Relaxed crystal structures

BaLuInTe4 (Pnma), relaxed in r2SCAN+rVV10:
{"group": "Pnma", "cell": {"a": 13.472, "b": 4.41, "c": 15.837}, "sites": [["Ba", "4c", 0.7603, 0.25, 0.6698], ["In", "4c", 0.422, 0.25, 0.0964], ["Lu", "4c", 0.4404, 0.25, 0.6102], ["Te", "4c", 0.2066, 0.25, 0.156], ["Te", "4c", 0.1225, 0.25, 0.4718], ["Te", "4c", 0.528, 0.25, 0.7858], ["Te", "4c", 0.4107, 0.25, 0.4234]]}

BaScInSe4 (Pnma), relaxed in r2SCAN+rVV10:
{"group": "Pnma", "cell": {"a": 12.474, "b": 4.056, "c": 14.5}, "sites": [["Ba", "4c", 0.759, 0.25, 0.6669], ["In", "4c", 0.4207, 0.25, 0.1002], ["Sc", "4c", 0.4394, 0.25, 0.6069], ["Se", "4c", 0.2014, 0.25, 0.1527], ["Se", "4c", 0.1218, 0.25, 0.475], ["Se", "4c", 0.5264, 0.25, 0.7816], ["Se", "4c", 0.4186, 0.25, 0.4243]]}

BaLuInSe4 (Pnma), relaxed in r2SCAN+rVV10:
{"group": "Pnma", "cell": {"a": 12.565, "b": 4.106, "c": 14.71}, "sites": [["Ba", "4c", 0.7586, 0.25, 0.6645], ["In", "4c", 0.4241, 0.25, 0.0994], ["Lu", "4c", 0.4352, 0.25, 0.6086], ["Se", "4c", 0.2085, 0.25, 0.1572], ["Se", "4c", 0.1221, 0.25, 0.4763], ["Se", "4c", 0.5256, 0.25, 0.7847], ["Se", "4c", 0.4164, 0.25, 0.422]]}

BaLuInTe4 (Pmc21), relaxed in r2SCAN+rVV10:
{"group": "Pmc2_1", "cell": {"a": 4.393, "b": 15.857, "c": 13.511}, "sites": [["Ba", "2a", 0, 0.422, 0.76], ["Ba", "2b", 0.5, 0.0834, 0.2372], ["In", "2a", 0, 0.8468, 0.4165], ["Lu", "2b", 0.5, 0.6521, 0.5805], ["In", "2a", 0, 0.3576, 0.4402], ["Lu", "2b", 0.5, 0.1377, 0.5595], ["Te", "2a", 0, 0.91, 0.2037], ["Te", "2b", 0.5, 0.5969, 0.7956], ["Te", "2a", 0, 0.2212, 0.1211], ["Te", "2b", 0.5, 0.2757, 0.8737], ["Te", "2a", 0, 0.5349, 0.5241], ["Te", "2b", 0.5, 0.9655, 0.4672], ["Te", "2a", 0, 0.1753, 0.4096], ["Te", "2b", 0.5, 0.325, 0.588]]}

BaYInTe4 (Pnma), relaxed in r2SCAN+rVV10:
{"group": "Pnma", "cell": {"a": 13.535, "b": 4.448, "c": 15.965}, "sites": [["Ba", "4c", 0.7597, 0.25, 0.6682], ["In", "4c", 0.4247, 0.25, 0.0965], ["Y", "4c", 0.4372, 0.25, 0.6105], ["Te", "4c", 0.2119, 0.25, 0.1591], ["Te", "4c", 0.1229, 0.25, 0.4729], ["Te", "4c", 0.5269, 0.25, 0.7874], ["Te", "4c", 0.4102, 0.25, 0.4214]]}

BaInAlTe4 (P4/nbm), relaxed in r2SCAN+rVV10:
{"group": "P4/nbm", "origin": 1, "cell": {"a": 8.504, "c": 6.91}, "sites": [["Ba", "2a", 0, 0, 0], ["In", "2c", 0, 0.5, 0], ["Al", "2d", 0, 0.5, 0.5], ["Te", "8m", 0.1749, 0.6749, 0.2663]]}

BaInGaTe4 (P4/nbm), relaxed in r2SCAN+rVV10:
{"group": "P4/nbm", "origin": 1, "cell": {"a": 8.484, "c": 6.907}, "sites": [["Ba", "2a", 0, 0, 0], ["In", "2c", 0, 0.5, 0], ["Ga", "2d", 0, 0.5, 0.5], ["Te", "8m", 0.1758, 0.6758, 0.2661]]}

CaInAlTe4 (P4/nbm), relaxed in r2SCAN+rVV10:
{"group": "P4/nbm", "origin": 1, "cell": {"a": 8.121, "c": 7.001}, "sites": [["Ca", "2a", 0, 0, 0], ["Al", "2c", 0, 0.5, 0], ["In", "2d", 0, 0.5, 0.5], ["Te", "8m", 0.1817, 0.6817, 0.2309]]}
